Relaxed structures: P63/mmc Lu(10-10) on Pnma MoGe2(101)

2 cells of Lu(10-10) on 1 of MoGe2(101), with [1-210] along [010]; the film is strained by −1.4% and −2.5% in the plane and +1.4% along its normal. The learned potential PET-MAD placed the film on the substrate, for up to three pairs of terminations. DFT then relaxed up to 6 Å on each side of the interface, with the rest of the substrate held and the rest of the film rigid, and the same atoms of each slab alone.

The interface (Ge24Lu16Mo12), relaxed in r2SCAN+rVV10:
52
Lattice="3.4513 0 0 0 10.6489 0 0 0 40.32" pbc="T T F"
Ge 2.592 5.454 7.302
Mo 2.591 7.992 7.781
Ge 0.867 9.904 7.799
Mo 0.86 3.822 8.528
Ge 2.586 1.908 8.56
Ge 0.865 6.605 9.074
Ge 2.591 9.593 9.701
Mo 0.866 0.853 10.202
Ge 2.589 4.858 10.164
Mo 2.589 7.283 11.039
Ge 0.864 3.286 11.102
Ge 0.865 9.176 11.519
Ge 2.59 1.526 12.161
Mo 2.588 4.329 12.755
Ge 0.863 6.393 12.81
Ge 2.588 8.677 13.502
Mo 0.863 0.091 13.557
Ge 0.863 2.875 14.147
Ge 2.588 5.883 14.807
Ge 2.588 1.114 15.218
Mo 0.863 7.771 15.299
Mo 2.588 3.531 16.104
Ge 0.863 10.188 16.185
Ge 0.863 5.43 16.612
Ge 2.588 8.431 17.281
Mo 2.588 0.575 17.818
Ge 0.863 2.637 17.902
Ge 2.588 4.932 18.591
Mo 0.862 6.978 18.698
Ge 0.861 9.771 19.258
Ge 2.588 2.166 19.882
Mo 0.863 4.045 20.309
Ge 2.587 7.99 20.353
Mo 2.586 10.484 21.163
Ge 0.861 6.32 21.491
Ge 0.861 1.624 21.686
Lu 2.59 3.522 22.744
Lu 2.606 8.374 23.182
Lu 0.885 0.373 24.14
Lu 0.875 5.91 24.323
Lu 0.866 3.136 26.03
Lu 0.87 8.482 26.24
Lu 2.599 0.519 27.19
Lu 2.597 5.784 27.235
Lu 2.593 3.152 29.227
Lu 2.593 8.477 29.227
Lu 0.87 0.491 30.286
Lu 0.87 5.815 30.286
Lu 0.867 3.155 32.133
Lu 0.867 8.479 32.133
Lu 2.59 0.493 33.21
Lu 2.59 5.817 33.21

The strained slab of P63/mmc Lu(10-10) alone (Lu16), relaxed in r2SCAN+rVV10:
16
Lattice="3.4513 0 0 0 10.6489 0 0 0 23.04" pbc="T T F"
Lu 2.587 3.173 6.455
Lu 2.587 8.497 6.455
Lu 0.861 0.51 7.58
Lu 0.861 5.835 7.58
Lu 0.861 3.173 9.373
Lu 0.861 8.497 9.373
Lu 2.587 0.511 10.486
Lu 2.587 5.835 10.486
Lu 2.585 3.173 12.514
Lu 2.585 8.498 12.514
Lu 0.862 0.512 13.574
Lu 0.862 5.836 13.574
Lu 0.859 3.176 15.421
Lu 0.859 8.5 15.421
Lu 2.583 0.514 16.497
Lu 2.583 5.838 16.497

The interface (Ge24Lu16Mo12), relaxed in r2SCAN+rVV10:
52
Lattice="3.4513 0 0 0 10.6489 0 0 0 40.32" pbc="T T F"
Ge 2.591 1.892 7.385
Mo 0.864 3.716 7.459
Ge 0.863 6.324 7.869
Ge 2.59 9.531 8.4
Mo 0.864 0.801 9.025
Ge 2.592 4.83 8.984
Mo 2.59 7.237 9.822
Ge 0.865 3.242 9.954
Ge 0.865 9.151 10.253
Ge 2.589 1.457 10.947
Mo 2.588 4.302 11.596
Ge 0.862 6.366 11.619
Ge 2.589 8.671 12.294
Mo 0.862 0.056 12.384
Ge 0.863 2.875 12.955
Ge 2.588 5.883 13.615
Ge 2.588 1.114 14.026
Mo 0.863 7.771 14.107
Mo 2.588 3.531 14.912
Ge 0.863 10.188 14.993
Ge 0.863 5.419 15.405
Ge 2.588 8.427 16.065
Mo 2.589 0.592 16.642
Ge 0.863 2.635 16.761
Ge 2.589 4.932 17.392
Mo 0.863 6.971 17.446
Ge 0.864 9.753 17.997
Ge 2.59 2.132 18.812
Ge 2.589 7.991 19.083
Mo 0.864 4.052 19.208
Mo 2.59 10.457 19.851
Ge 0.863 6.411 20.198
Ge 0.866 1.708 20.788
Ge 2.59 4.468 21.157
Ge 0.864 9.562 21.548
Mo 2.588 7.703 21.679
Lu 2.594 0.582 22.98
Lu 2.611 6.043 23.573
Lu 0.875 3.339 23.676
Lu 0.874 8.693 24.216
Lu 0.876 0.759 26.03
Lu 0.881 5.913 26.224
Lu 2.605 3.308 27.012
Lu 2.603 8.697 27.149
Lu 2.604 0.671 29.136
Lu 2.604 5.995 29.136
Lu 0.881 3.333 30.195
Lu 0.881 8.658 30.195
Lu 0.879 0.673 32.043
Lu 0.879 5.997 32.043
Lu 2.602 3.335 33.119
Lu 2.602 8.66 33.119

The interface (Ge24Lu16Mo12), relaxed in r2SCAN+rVV10:
52
Lattice="3.4513 0 0 0 10.6489 0 0 0 40.32" pbc="T T F"
Ge 2.59 9.539 7.332
Ge 2.6 5.014 7.705
Mo 0.863 0.734 8.05
Ge 0.864 3.302 8.566
Mo 2.589 7.254 8.745
Ge 0.865 9.113 9.147
Ge 2.589 1.505 9.818
Mo 2.589 4.288 10.386
Ge 0.863 6.325 10.435
Ge 2.589 8.648 11.13
Mo 0.863 0.054 11.235
Ge 0.863 2.87 11.771
Ge 2.589 5.865 12.433
Ge 2.588 1.114 12.86
Mo 0.863 7.771 12.941
Mo 2.588 3.531 13.746
Ge 0.863 10.188 13.827
Ge 0.863 5.419 14.238
Ge 2.588 8.427 14.899
Mo 2.588 0.561 15.489
Ge 0.863 2.625 15.544
Ge 2.588 4.909 16.235
Mo 0.863 6.973 16.29
Ge 0.863 9.777 16.897
Ge 2.588 2.1 17.566
Ge 2.588 8.025 17.945
Mo 0.863 4.003 18.006
Ge 0.863 6.427 18.869
Mo 2.588 10.412 18.912
Ge 0.863 1.663 19.415
Ge 2.589 4.663 19.931
Mo 2.588 7.451 20.53
Ge 0.862 9.453 20.619
Mo 0.863 3.343 21.29
Ge 2.588 1.414 21.514
Ge 0.863 6.037 21.73
Lu 2.587 9.616 22.907
Lu 2.588 4.521 23.269
Lu 0.86 1.62 23.927
Lu 0.863 7.199 24.323
Lu 0.861 9.783 26.069
Lu 0.862 4.43 26.175
Lu 2.587 1.794 27.056
Lu 2.588 7.098 27.17
Lu 2.586 4.455 29.167
Lu 2.586 9.779 29.167
Lu 0.864 1.793 30.226
Lu 0.864 7.117 30.226
Lu 0.861 4.457 32.074
Lu 0.861 9.781 32.074
Lu 2.584 1.795 33.15
Lu 2.584 7.119 33.15
